Relaxed structures from a DFT study of an O vacancy near the interface of ZrO2/SiO2 on Si(001)

They can include metastable forms and reference structures, such as a clean host or a free molecule. Learned potentials proposed many of the starting structures, and made any amorphous part.

A periodic cell (H4O129Si122Zr33, charge +1, net moment 1 μB), relaxed in HSE06:
288
Lattice="10.8885 0 0 0 10.8885 0 1.0815 -0.3679 38.1182" pbc="T T T"
O 2.848 2.745 0.202
O 8.312 8.136 0.249
Si 4.034 3.859 0.325
Si 9.465 9.279 0.298
Si 2.007 7.067 0.41
Si 1.596 1.738 0.462
Si 7.204 6.987 0.536
Si 4.098 9.408 0.473
Si 7.513 1.814 0.608
Si 9.178 3.596 0.66
Si 0.244 8.167 1.585
Si 2.827 0.074 1.674
Si 5.675 2.797 1.697
Si 8.488 0.038 1.755
Si 8.309 5.409 1.849
Si 3.032 5.482 1.756
Si 5.633 8.213 1.787
Si 0.102 2.781 1.896
Si 4.269 1.408 3.03
Si 9.782 6.825 3.046
Si 1.521 9.559 3.049
Si 1.557 4.188 3.112
Si 7.031 9.601 3.09
Si 9.776 1.323 3.242
Si 6.919 4.132 3.203
Si 4.337 6.83 3.174
Si 5.63 0.062 4.433
Si 2.927 2.777 4.425
Si 2.91 8.224 4.434
Si 8.403 8.203 4.418
Si 0.253 -0.017 4.545
Si 8.343 2.744 4.489
Si 0.215 5.525 4.488
Si 5.643 5.5 4.583
Si 1.601 1.415 5.84
Si 6.97 1.408 5.837
Si 9.726 4.137 5.826
Si 1.562 6.89 5.835
Si 4.279 9.586 5.814
Si 4.246 4.123 5.856
Si 7.053 6.878 5.854
Si 9.728 9.54 5.85
Si 2.947 0.066 7.216
Si 8.36 0.052 7.164
Si 0.209 2.778 7.182
Si 5.623 2.774 7.204
Si 2.91 5.523 7.185
Si 8.39 5.502 7.221
Si 5.66 8.24 7.187
Si 11.091 8.209 7.223
Si 9.71 1.419 8.533
Si 1.556 4.173 8.539
Si 4.288 6.868 8.546
Si 4.291 1.432 8.601
Si 6.991 4.136 8.554
Si 9.737 6.869 8.605
Si 1.563 9.588 8.564
Si 7.021 9.608 8.551
Si 11.049 0.048 9.896
Si 5.693 0.079 9.93
Si 2.918 2.845 9.913
Si 8.345 2.769 9.912
Si 5.643 5.508 9.914
Si 11.105 5.502 9.941
Si 2.95 8.242 9.918
Si 8.365 8.264 9.938
Si 1.508 1.463 11.178
Si 9.691 4.148 11.252
Si 4.299 4.174 11.322
Si 1.581 6.888 11.282
Si 6.984 6.897 11.263
Si 4.353 9.597 11.267
Si 9.696 9.629 11.349
Si 7.027 1.417 11.351
Si 2.968 0.174 12.448
Si 10.985 2.72 12.58
Si 8.375 5.573 12.591
Si 11.107 8.256 12.637
Si 5.668 2.799 12.692
Si 2.955 5.577 12.672
Si 5.685 8.236 12.704
Si 8.326 0.058 12.809
Si 1.506 4.116 13.789
Si 1.657 9.712 13.783
Si 4.28 1.393 13.987
Si 7.027 4.238 13.986
Si 9.737 6.907 14.007
Si 4.253 6.972 14.123
Si 9.675 1.445 14.171
Si 7.007 9.542 14.229
Si 2.617 2.59 15.122
Si 0.548 0.278 15.226
Si 10.937 5.28 15.156
Si 3.29 8.854 15.222
Si 5.907 5.818 15.324
Si 5.095 10.473 15.279
Si 8.602 3.211 15.394
Si 8.251 7.921 15.565
O 1.57 1.471 15.698
O 9.828 4.219 15.806
O 7.057 6.847 15.845
H 0.847 5.91 16.232
O 3.057 3.434 16.471
O 11.203 10.279 16.59
H 5.346 0 16.691
O 2.532 8.706 16.695
O 7.791 2.941 16.837
O 5.361 5.227 16.761
O 8.912 8.129 17.08
Si 1.317 9.398 17.523
Si 5.179 4.085 17.847
Si 2.559 3.433 18.015
O 10.052 5.951 18.073
O 1.066 4.029 18.173
O 11.309 8.249 18.209
Si 9.864 7.551 18.269
Si 7.861 3.062 18.434
O 2.724 1.94 18.555
O 3.799 4.302 18.692
O 1.968 10.309 18.677
Si 10.591 4.628 18.822
O 9.314 3.576 18.877
O 6.609 4.235 18.969
O 7.396 1.717 19.139
Si 2.122 0.79 19.505
O 9.275 7.758 19.781
O 0.67 1.385 19.935
O 6.835 10.092 19.926
O 6.026 6.631 20.214
Si 7.634 0.573 20.296
O 9.251 0.349 20.352
O 10.876 4.938 20.36
Si 6.42 5.113 20.524
O 3.041 0.526 20.784
Zr 5.978 8.62 20.956
Si 10.485 1.081 21.081
O 5.254 4.293 21.299
O 7.801 4.953 21.34
Si 9.251 7.879 21.391
O 3.104 5.753 21.631
O 7.231 1.149 21.723
O 10.038 2.423 21.939
Zr 9.85 4.48 21.938
O 7.658 7.969 21.856
O 4.189 8.147 21.861
O 2.863 3.143 22.03
Si 3.848 4.39 22.099
O 1.548 7.873 22.064
O 10.005 9.084 22.06
O 11.228 0.335 22.322
O 9.599 6.568 22.32
Si 2.953 7.191 22.328
O 5.768 9.915 22.527
Zr 3.067 1.088 22.686
O 4.872 1.618 23.245
O 11.348 4.756 23.233
Zr 0.727 9.295 23.221
Zr 7.636 6.418 23.378
O 2.739 10.011 23.386
Zr 6.548 0.712 23.541
O 1.614 1.917 23.806
O 3.892 4.561 23.763
O 6.491 4.852 23.898
O 8.91 4.74 24.003
O 3.285 7.164 23.984
O 5.889 7.373 23.988
Zr 4.55 9.025 23.975
Zr 10.472 1.577 24.064
O 8.416 1.862 24.148
Zr 1.94 3.842 24.314
O 11.466 7.838 24.691
O 10.735 -0.234 24.822
Zr 10.427 6.012 24.797
O 8.661 7.312 24.831
O 6.092 10.066 24.983
Zr 7.49 3.478 25.108
Zr 5.027 5.825 25.051
O 11.011 3.07 25.379
O 3.629 0.682 25.47
O 6.392 1.663 25.545
O 1.379 5.512 25.526
O 3.671 8.791 25.918
O 5.589 4.04 26.032
O 2.719 3.14 26.062
Zr 2.15 7.35 26.053
Zr 4.547 2.254 26.359
O 6.677 6.228 26.433
O 3.743 6.054 26.583
O 8.594 9.685 26.564
O 9.8 5.992 26.684
Zr 8.288 7.505 26.878
Zr 10.492 10.419 26.915
Zr 6.749 10.546 26.852
O 7.969 3.655 27.009
O 1.248 9.104 26.965
Zr 3.031 10.43 26.961
O 1.456 0.776 27.102
O 9.926 1.449 27.14
Zr 0.937 2.706 27.282
O 4.839 0.574 27.634
O 6.485 8.758 27.737
Zr 6.482 4.801 27.965
O 1.856 6.871 28.137
O 9.932 7.894 28.172
O 7.339 1.007 28.283
O 5.032 3.192 28.297
O 10.387 3.899 28.332
Zr 8.883 2.44 28.548
O 2.309 3.72 28.483
Zr 3.242 5.513 28.616
O 8.005 6.091 28.631
Zr 9.947 5.844 28.897
O 5.173 6.22 28.962
O 2.805 9.594 28.99
O 10.603 10.316 29.007
Zr 11.698 8.505 29.112
Zr 5.697 1.603 29.461
O 0.893 1.873 29.574
O 7.293 3.392 29.566
Zr 5.764 8.2 29.573
O 5.449 10.391 29.967
O 3.745 1.416 30.054
O 11.076 6.926 30.25
O 9.239 1.812 30.435
Zr 2.382 2.91 30.392
O 2.917 5.072 30.513
O 7.363 8.121 30.577
Zr 3.555 10.268 30.672
Zr 10.887 0.462 30.764
O 9.566 4.609 30.933
O 4.392 8.367 31.045
O 0.954 9.348 31.026
O 5.859 2.451 31.449
Zr 7.928 3.228 31.579
O 1.962 0.839 31.798
O 1.091 3.677 31.852
Si 7.726 8.378 32.134
O 3.542 3.368 32.241
Si 10.605 4.477 32.155
O 7.09 4.914 32.282
Zr 11.189 7.867 32.334
O 9.199 7.839 32.364
O 9.901 0.066 32.472
O 2.431 7.189 32.464
O 7.494 9.93 32.491
Si 4.848 2.571 32.725
Zr 2.543 5.163 32.659
O 7.851 1.689 32.806
O 11.251 5.81 32.78
O 3.226 9.819 32.865
O 6.541 7.57 32.98
Si 8.429 0.224 33.121
O 4.265 1.107 33.121
Si 2.764 0.457 33.183
O 4.764 5.929 33.175
Zr 4.092 7.937 33.179
O 9.815 3.584 33.286
Si 6.409 5.918 33.316
O 5.444 3.294 34.059
O 11.191 8.694 34.131
O 1.946 0.752 34.511
O 2.442 5.212 34.613
O 8.261 0.056 34.742
O 7.219 5.809 34.723
Si 10.017 3.421 34.942
O 3.43 7.609 35.018
O 11.535 2.856 35.297
O 8.82 2.484 35.444
O 3.502 2.509 35.547
O 9.655 4.886 35.511
O 9.274 7.441 35.452
Si 5.125 2.775 35.59
Si 10.759 8.127 35.575
O 6.223 1.562 35.727
Si 1.976 1.916 35.655
Si 8.508 6.036 35.698
Si 2.452 6.454 35.652
Si 7.833 1.234 35.766
O 11.839 6.983 35.934
O 5.441 3.78 36.836
O 10.808 9.208 36.814
O 1.888 1.236 37.123
O 2.882 5.907 37.118
O 7.884 5.995 37.196
O 8.177 0.799 37.273
H 10.738 3.647 37.446
H 5.824 9.621 37.383
O 4.095 7.912 38.109

A periodic cell (H4O129Si122Zr33, charge +1, net moment 1 μB), relaxed in HSE06:
288
Lattice="10.8885 0 0 0 10.8885 0 1.0815 -0.3679 38.1182" pbc="T T T"
O 2.829 2.728 0.174
O 8.291 8.119 0.233
Si 4.017 3.838 0.304
Si 9.448 9.257 0.292
Si 1.578 1.719 0.434
Si 1.989 7.046 0.393
Si 7.186 6.966 0.518
Si 4.076 9.39 0.463
Si 7.495 1.792 0.591
Si 9.155 3.574 0.646
Si 0.222 8.139 1.575
Si 8.462 0.015 1.743
Si 2.801 0.054 1.66
Si 5.652 2.772 1.68
Si 3.01 5.457 1.739
Si 8.284 5.386 1.835
Si 5.61 8.187 1.772
Si 0.08 2.755 1.875
Si 4.242 1.387 3.017
Si 9.755 6.801 3.036
Si 1.495 9.537 3.038
Si 1.531 4.163 3.096
Si 7.003 9.577 3.078
Si 9.75 1.302 3.229
Si 6.892 4.109 3.189
Si 4.31 6.806 3.162
Si 5.599 0.037 4.422
Si 2.897 2.753 4.415
Si 2.88 8.2 4.425
Si 8.373 8.178 4.407
Si 0.221 -0.042 4.535
Si 8.313 2.721 4.479
Si 0.184 5.498 4.476
Si 5.613 5.473 4.572
Si 1.569 1.391 5.831
Si 6.936 1.384 5.828
Si 4.214 4.097 5.847
Si 9.693 4.114 5.818
Si 1.527 6.864 5.826
Si 7.02 6.853 5.845
Si 9.694 9.515 5.842
Si 4.246 9.563 5.807
Si 2.911 0.042 7.212
Si 8.321 0.024 7.156
Si 5.586 2.746 7.199
Si 11.062 2.753 7.175
Si 2.873 5.495 7.176
Si 8.354 5.478 7.217
Si 5.624 8.214 7.179
Si 11.053 8.183 7.218
Si 9.673 1.391 8.523
Si 1.519 4.146 8.536
Si 6.954 4.11 8.549
Si 4.247 6.842 8.536
Si 6.979 9.584 8.548
Si 4.251 1.407 8.604
Si 9.697 6.845 8.605
Si 1.522 9.565 8.559
Si 5.648 0.049 9.935
Si 11.008 0.025 9.895
Si 8.307 2.736 9.904
Si 2.871 2.816 9.921
Si 5.595 5.479 9.905
Si 11.068 5.475 9.939
Si 2.907 8.214 9.911
Si 8.321 8.243 9.939
Si 1.459 1.432 11.195
Si 9.659 4.107 11.243
Si 6.988 1.391 11.348
Si 4.251 4.152 11.325
Si 1.541 6.866 11.283
Si 6.928 6.871 11.251
Si 4.296 9.568 11.27
Si 9.653 9.612 11.351
Si 2.911 0.135 12.47
Si 10.939 2.692 12.607
Si 8.326 5.533 12.552
Si 11.064 8.236 12.634
Si 5.62 2.766 12.684
Si 2.907 5.555 12.683
Si 5.623 8.201 12.703
Si 8.286 0.042 12.819
Si 1.466 4.094 13.81
Si 1.593 9.684 13.824
Si 4.233 1.368 13.989
Si 6.987 4.211 13.957
Si 9.675 6.866 13.959
Si 9.616 1.431 14.214
Si 4.196 6.95 14.151
Si 6.945 9.515 14.208
Si 2.597 2.581 15.148
Si 10.874 5.268 15.144
Si 0.503 0.274 15.271
Si 5.874 5.771 15.305
Si 3.23 8.839 15.272
Si 5.049 10.45 15.286
Si 8.523 3.216 15.426
Si 8.192 7.885 15.501
O 1.538 1.463 15.693
O 9.756 4.228 15.814
O 7.006 6.812 15.868
H 0.777 5.934 16.203
O 3.061 3.366 16.502
H 5.325 -0.019 16.691
O 5.368 5.033 16.698
O 11.206 10.339 16.678
O 2.486 8.712 16.76
O 7.668 3.002 16.852
O 8.931 8.146 16.961
Si 1.315 9.459 17.617
Si 2.586 3.461 18.034
O 1.067 4.046 18.124
O 10.087 6.024 18.082
Si 9.813 7.616 18.22
Si 5.119 5.132 18.265
O 11.239 8.362 18.312
Si 7.785 3.192 18.443
O 2.742 2.031 18.738
O 3.74 4.428 18.712
O 2.052 10.359 18.741
O 9.291 3.642 18.764
Si 10.595 4.655 18.778
O 6.572 4.422 19.044
O 7.281 1.884 19.207
Si 2.146 0.825 19.629
O 8.998 7.849 19.624
O 0.633 1.292 19.994
O 6.662 10.264 20.035
O 10.903 4.909 20.325
O 9.115 0.468 20.407
Si 7.506 0.741 20.36
Si 6.571 4.925 20.805
O 3.017 0.604 20.961
Si 10.421 1.08 21.127
O 6.447 6.506 21.063
Si 9.193 7.993 21.223
Zr 5.988 8.846 21.242
O 7.96 4.332 21.276
O 5.289 4.109 21.37
O 3.289 5.758 21.674
O 10.324 8.96 21.681
O 7.11 1.276 21.807
O 4.196 8.204 21.832
Zr 9.9 4.494 21.926
O 10.14 2.455 21.993
O 9.329 6.571 22.03
O 7.801 8.49 22.011
O 2.905 3.15 22.235
Si 3.936 4.376 22.209
O 1.599 7.734 22.152
O 11.002 0.267 22.405
Si 3.055 7.19 22.378
O 5.432 10.262 22.626
Zr 3.244 1.055 22.892
Zr 0.731 9.226 23.173
O 11.41 4.849 23.254
Zr 7.647 6.637 23.34
O 2.645 9.959 23.372
Zr 6.59 0.837 23.673
O 4.958 1.962 23.699
O 1.647 1.804 23.804
O 3.92 4.636 23.85
O 6.541 5.034 23.811
O 8.949 4.853 23.985
O 3.382 7.22 24.047
O 5.92 7.583 23.985
Zr 10.486 1.528 24.067
O 8.456 1.963 24.118
Zr 4.482 9.191 24.185
Zr 1.955 3.804 24.263
O 11.509 7.797 24.713
O 8.75 7.382 24.831
O 10.712 10.597 24.834
Zr 10.479 5.99 24.859
Zr 7.571 3.609 25.05
Zr 5.086 5.93 25.016
O 6.266 10.084 24.982
O 3.785 0.351 25.218
O 11.071 3.083 25.342
O 1.441 5.464 25.587
O 6.617 1.63 25.682
O 5.672 4.034 25.898
O 2.795 3.008 25.978
Zr 4.65 2.211 26.086
Zr 2.189 7.305 26.074
O 3.757 8.727 26.08
O 6.738 6.237 26.383
O 3.815 6.013 26.578
O 8.652 9.693 26.608
O 9.825 5.983 26.716
Zr 8.332 7.534 26.882
Zr 10.55 10.407 26.897
Zr 6.828 10.568 26.875
O 1.531 0.769 26.995
O 8.043 3.705 26.963
O 1.301 9.091 26.971
Zr 3.063 10.413 26.999
O 9.992 1.453 27.119
Zr 0.991 2.705 27.249
O 4.831 0.637 27.512
O 6.543 8.735 27.712
Zr 6.521 4.806 27.9
O 5.076 3.23 28.163
O 1.937 6.877 28.153
O 9.977 7.891 28.176
O 7.383 1.014 28.314
O 10.438 3.901 28.317
O 2.354 3.711 28.429
Zr 8.929 2.454 28.511
Zr 3.309 5.489 28.589
O 8.02 6.11 28.619
Zr 9.957 5.835 28.909
O 5.226 6.216 28.945
O 2.822 9.637 28.994
O 10.653 10.318 28.99
Zr 0.84 8.493 29.119
Zr 5.706 1.691 29.366
O 0.936 1.856 29.505
O 7.311 3.402 29.512
Zr 5.815 8.186 29.539
O 5.482 10.407 29.857
O 3.783 1.447 30.008
O 11.108 6.907 30.245
O 9.288 1.849 30.403
Zr 2.396 2.909 30.355
O 2.959 5.04 30.485
O 7.404 8.122 30.557
Zr 10.918 0.464 30.737
Zr 3.649 10.295 30.65
O 9.571 4.627 30.908
O 4.448 8.388 31.018
O 0.93 9.338 31.026
O 5.864 2.487 31.392
Zr 7.937 3.228 31.541
O 1.987 0.841 31.751
O 1.092 3.675 31.801
Si 10.612 4.476 32.128
Si 7.743 8.372 32.12
O 3.534 3.347 32.23
O 7.108 4.912 32.255
Zr 11.198 7.862 32.332
O 9.905 0.078 32.433
O 2.451 7.181 32.422
O 9.211 7.825 32.363
O 7.503 9.923 32.469
Zr 2.552 5.154 32.63
Si 4.862 2.57 32.682
O 7.842 1.683 32.756
O 11.267 5.798 32.768
O 3.242 9.813 32.828
O 4.295 1.087 33.046
O 6.551 7.564 32.955
Si 8.434 0.226 33.086
Si 2.784 0.453 33.139
O 4.777 5.92 33.142
Zr 4.104 7.928 33.15
O 9.821 3.576 33.252
Si 6.421 5.911 33.29
O 5.452 3.28 34.025
O 11.197 8.697 34.123
O 1.963 0.752 34.464
O 2.457 5.205 34.583
O 8.273 0.06 34.706
O 7.224 5.8 34.699
Si 10.022 3.413 34.912
O 3.44 7.599 34.987
O 11.539 2.846 35.262
O 8.821 2.481 35.412
O 9.279 7.431 35.436
O 3.508 2.494 35.509
O 9.662 4.879 35.48
Si 1.981 1.906 35.62
Si 5.129 2.764 35.559
Si 2.461 6.445 35.626
Si 10.763 8.118 35.564
Si 7.838 1.229 35.738
O 6.228 1.552 35.694
Si 8.512 6.025 35.677
O 11.847 6.974 35.904
O 5.435 3.76 36.814
O 10.805 9.19 36.81
O 1.885 1.221 37.084
O 2.882 5.893 37.092
O 8.177 0.79 37.243
O 7.883 5.974 37.171
H 10.708 3.621 37.427
H 5.805 9.604 37.375
O 4.07 7.899 38.095

A periodic cell (H4O129Si122Zr33), relaxed in HSE06:
288
Lattice="10.8885 0 0 0 10.8885 0 1.0815 -0.3679 38.1182" pbc="T T T"
O 2.863 2.701 0.179
O 8.326 8.093 0.241
Si 4.038 3.826 0.309
Si 9.467 9.247 0.296
Si 1.601 1.705 0.435
Si 2.009 7.031 0.39
Si 7.205 6.955 0.523
Si 4.109 9.367 0.459
Si 7.512 1.776 0.594
Si 9.18 3.55 0.647
Si 2.828 0.03 1.647
Si 0.248 8.122 1.569
Si 8.482 -0.005 1.74
Si 5.675 2.755 1.681
Si 3.028 5.437 1.735
Si 8.307 5.362 1.825
Si 5.637 8.168 1.778
Si 0.106 2.732 1.877
Si 4.274 1.354 3.006
Si 9.788 6.769 3.022
Si 1.532 9.505 3.027
Si 1.564 4.131 3.091
Si 7.037 9.548 3.078
Si 9.784 1.267 3.22
Si 6.927 4.078 3.184
Si 4.341 6.772 3.154
Si 5.63 0.001 4.412
Si 2.93 2.714 4.402
Si 8.408 8.139 4.395
Si 2.914 8.161 4.412
Si 8.349 2.681 4.464
Si 0.215 5.461 4.463
Si 0.256 10.807 4.521
Si 5.645 5.436 4.562
Si 1.609 1.344 5.814
Si 6.98 1.338 5.809
Si 4.254 4.05 5.831
Si 9.734 4.065 5.8
Si 1.568 6.817 5.808
Si 7.061 6.807 5.829
Si 4.286 9.515 5.79
Si 9.736 9.468 5.825
Si 8.363 -0.029 7.137
Si 2.951 -0.011 7.189
Si 0.215 2.7 7.155
Si 5.632 2.696 7.174
Si 2.914 5.443 7.158
Si 8.395 5.422 7.192
Si 0.206 8.129 7.194
Si 5.664 8.161 7.161
Si 9.719 1.33 8.5
Si 1.568 4.084 8.511
Si 6.998 4.052 8.524
Si 4.295 6.782 8.517
Si 1.572 9.499 8.531
Si 7.028 9.521 8.525
Si 4.309 1.344 8.568
Si 9.746 6.778 8.573
Si 5.693 -0.021 9.905
Si 11.056 -0.05 9.86
Si 8.349 2.674 9.873
Si 2.939 2.752 9.876
Si 5.645 5.416 9.885
Si 11.116 5.41 9.908
Si 2.955 8.151 9.888
Si 8.367 8.161 9.904
Si 1.545 1.347 11.126
Si 9.703 4.045 11.205
Si 6.982 6.798 11.236
Si 4.354 9.492 11.249
Si 7.032 1.319 11.31
Si 4.309 4.078 11.298
Si 1.595 6.79 11.253
Si 9.709 9.515 11.304
Si 2.969 0.057 12.442
Si 11.026 2.61 12.496
Si 8.375 5.456 12.541
Si 11.118 8.147 12.607
Si 8.33 -0.065 12.742
Si 5.675 2.692 12.659
Si 2.97 5.485 12.652
Si 5.672 8.121 12.691
Si 1.516 4.008 13.732
Si 1.673 9.573 13.788
Si 7.055 4.109 13.943
Si 9.735 6.787 13.949
Si 4.283 1.293 13.964
Si 9.744 1.296 14.037
Si 4.264 6.847 14.146
Si 7.003 9.44 14.183
Si 2.62 2.503 15.094
Si 10.925 5.147 15.094
Si 0.564 0.156 15.209
Si 8.66 2.991 15.251
Si 5.933 5.658 15.324
Si 3.291 8.743 15.266
Si 5.101 10.371 15.26
Si 8.248 7.813 15.489
O 1.576 1.365 15.62
O 9.822 4.066 15.708
O 7.068 6.733 15.79
H 0.829 5.767 16.177
O 3.025 3.329 16.43
O 7.909 2.425 16.592
O 11.23 10.242 16.622
H 5.382 -0.091 16.662
O 5.421 5.022 16.725
O 2.52 8.657 16.742
O 8.93 8.066 16.97
Si 1.309 9.354 17.592
Si 2.661 3.349 18.003
O 10.087 5.916 18.025
Si 7.688 2.95 18.124
O 1.144 3.997 18.186
Si 5.6 4.347 18.182
Si 9.81 7.497 18.223
O 11.243 8.238 18.258
O 9.195 3.531 18.537
O 2.648 1.85 18.581
O 4.038 3.997 18.634
Si 10.531 4.497 18.692
O 1.969 10.233 18.777
O 7.294 1.703 19.081
O 6.091 5.417 19.314
Si 2.059 0.748 19.583
O 9.027 7.747 19.651
O 0.567 1.259 19.976
O 6.615 10.197 20.044
Si 7.473 0.677 20.315
O 10.72 4.753 20.267
O 9.073 0.386 20.44
O 2.942 0.615 20.926
Si 6.395 5.205 20.887
Si 10.358 1.071 21.119
Si 9.21 8.024 21.244
O 7.829 4.585 21.262
Zr 5.977 8.874 21.352
O 5.282 4.197 21.527
O 6.342 6.703 21.52
O 10.383 8.99 21.597
O 7.057 1.28 21.746
O 3.261 5.804 21.755
Zr 9.748 4.507 21.901
O 10.035 2.456 21.96
O 4.14 8.283 21.968
O 7.856 8.608 22.037
O 9.344 6.64 22.13
O 1.549 7.723 22.238
O 2.86 3.194 22.251
Si 3.896 4.415 22.288
O 10.957 0.299 22.418
Si 3.019 7.228 22.464
O 5.379 10.327 22.664
Zr 3.15 1.071 22.841
O 11.298 4.85 23.24
Zr 0.676 9.259 23.184
Zr 7.58 6.666 23.372
O 2.565 10.001 23.361
Zr 6.578 0.9 23.635
O 4.884 1.985 23.693
O 1.587 1.844 23.792
O 3.853 4.644 23.938
O 6.472 5.067 23.936
O 8.863 4.912 24.025
Zr 10.423 1.571 24.05
O 8.409 2.037 24.106
O 3.342 7.25 24.131
O 5.886 7.653 24.117
Zr 4.431 9.239 24.22
Zr 1.853 3.858 24.255
O 10.641 -0.236 24.849
Zr 10.42 6.068 24.827
O 11.456 7.872 24.759
O 8.703 7.472 24.86
O 6.225 10.19 24.993
Zr 7.514 3.665 25.137
Zr 5.038 5.979 25.097
O 3.709 0.35 25.181
O 11.007 3.103 25.352
O 6.58 1.719 25.641
O 1.373 5.518 25.561
Zr 4.542 2.229 25.837
O 2.714 3.046 25.987
O 5.592 4.053 26.046
Zr 2.137 7.346 26.125
O 3.709 8.794 26.128
O 6.694 6.308 26.455
O 3.752 6.064 26.628
O 8.601 9.795 26.627
O 9.778 6.041 26.704
Zr 6.804 -0.209 26.873
Zr 8.298 7.614 26.878
Zr 10.52 10.451 26.91
O 1.474 0.812 26.999
O 7.99 3.782 27.039
O 1.283 9.155 27.002
Zr 3.028 10.492 27.027
O 9.936 1.493 27.165
Zr 0.937 2.755 27.256
O 4.716 0.906 27.462
O 6.496 8.858 27.7
Zr 6.501 4.938 28.016
O 9.977 7.975 28.135
O 1.895 6.9 28.183
O 7.268 1.164 28.31
O 10.392 3.957 28.325
O 2.256 3.786 28.444
Zr 8.892 2.519 28.541
O 4.92 3.68 28.581
Zr 3.354 5.498 28.627
O 8.028 6.21 28.671
Zr 9.959 5.907 28.876
O 5.204 6.412 28.982
O 2.799 9.709 29.011
O 10.628 10.365 29.012
Zr 0.834 8.546 29.123
Zr 5.609 1.9 29.353
O 0.891 1.908 29.526
Zr 5.785 8.347 29.543
O 7.302 3.484 29.561
O 5.411 10.513 29.807
O 3.731 1.532 30.034
O 11.048 6.984 30.256
O 9.244 1.877 30.43
Zr 2.347 2.988 30.353
O 2.876 5.126 30.512
O 7.387 8.238 30.553
Zr 10.889 0.509 30.746
Zr 3.613 10.38 30.672
O 9.557 4.651 30.938
O 0.928 9.389 31.038
O 4.442 8.507 31.068
O 5.856 2.51 31.419
Zr 7.926 3.267 31.569
O 1.951 0.889 31.772
O 1.075 3.709 31.849
Si 7.717 8.439 32.119
O 3.533 3.421 32.218
Si 10.595 4.517 32.155
O 7.084 4.953 32.271
Zr 11.169 7.912 32.323
O 9.884 0.105 32.449
O 2.43 7.238 32.433
O 9.183 7.893 32.377
O 7.463 9.984 32.497
Zr 2.533 5.209 32.635
Si 4.837 2.619 32.688
O 7.837 1.736 32.811
O 11.246 5.851 32.777
O 6.534 7.614 32.95
O 3.204 9.867 32.871
Si 8.418 0.269 33.105
O 4.251 1.146 33.059
Si 2.743 0.504 33.158
O 4.757 5.977 33.155
Zr 4.078 7.989 33.156
O 9.811 3.619 33.289
Si 6.401 5.967 33.291
O 5.433 3.314 34.038
O 11.188 8.724 34.135
O 1.926 0.802 34.484
O 2.439 5.235 34.593
O 8.278 0.085 34.726
O 7.207 5.853 34.703
Si 10.011 3.449 34.94
O 3.422 7.637 35.007
O 11.53 2.891 35.301
O 3.499 2.526 35.533
O 8.819 2.51 35.455
O 9.645 4.913 35.509
O 9.268 7.463 35.452
Si 1.969 1.946 35.641
Si 5.123 2.787 35.565
Si 2.451 6.473 35.631
Si 10.758 8.141 35.569
O 6.223 1.575 35.701
Si 8.495 6.061 35.682
Si 7.834 1.252 35.75
O 11.837 6.996 35.927
O 5.442 3.775 36.826
O 10.805 9.209 36.821
O 1.887 1.236 37.097
O 2.879 5.896 37.089
O 7.863 5.997 37.176
O 8.166 0.788 37.252
H 10.738 3.599 37.433
H 5.843 9.573 37.37
O 4.108 7.87 38.099
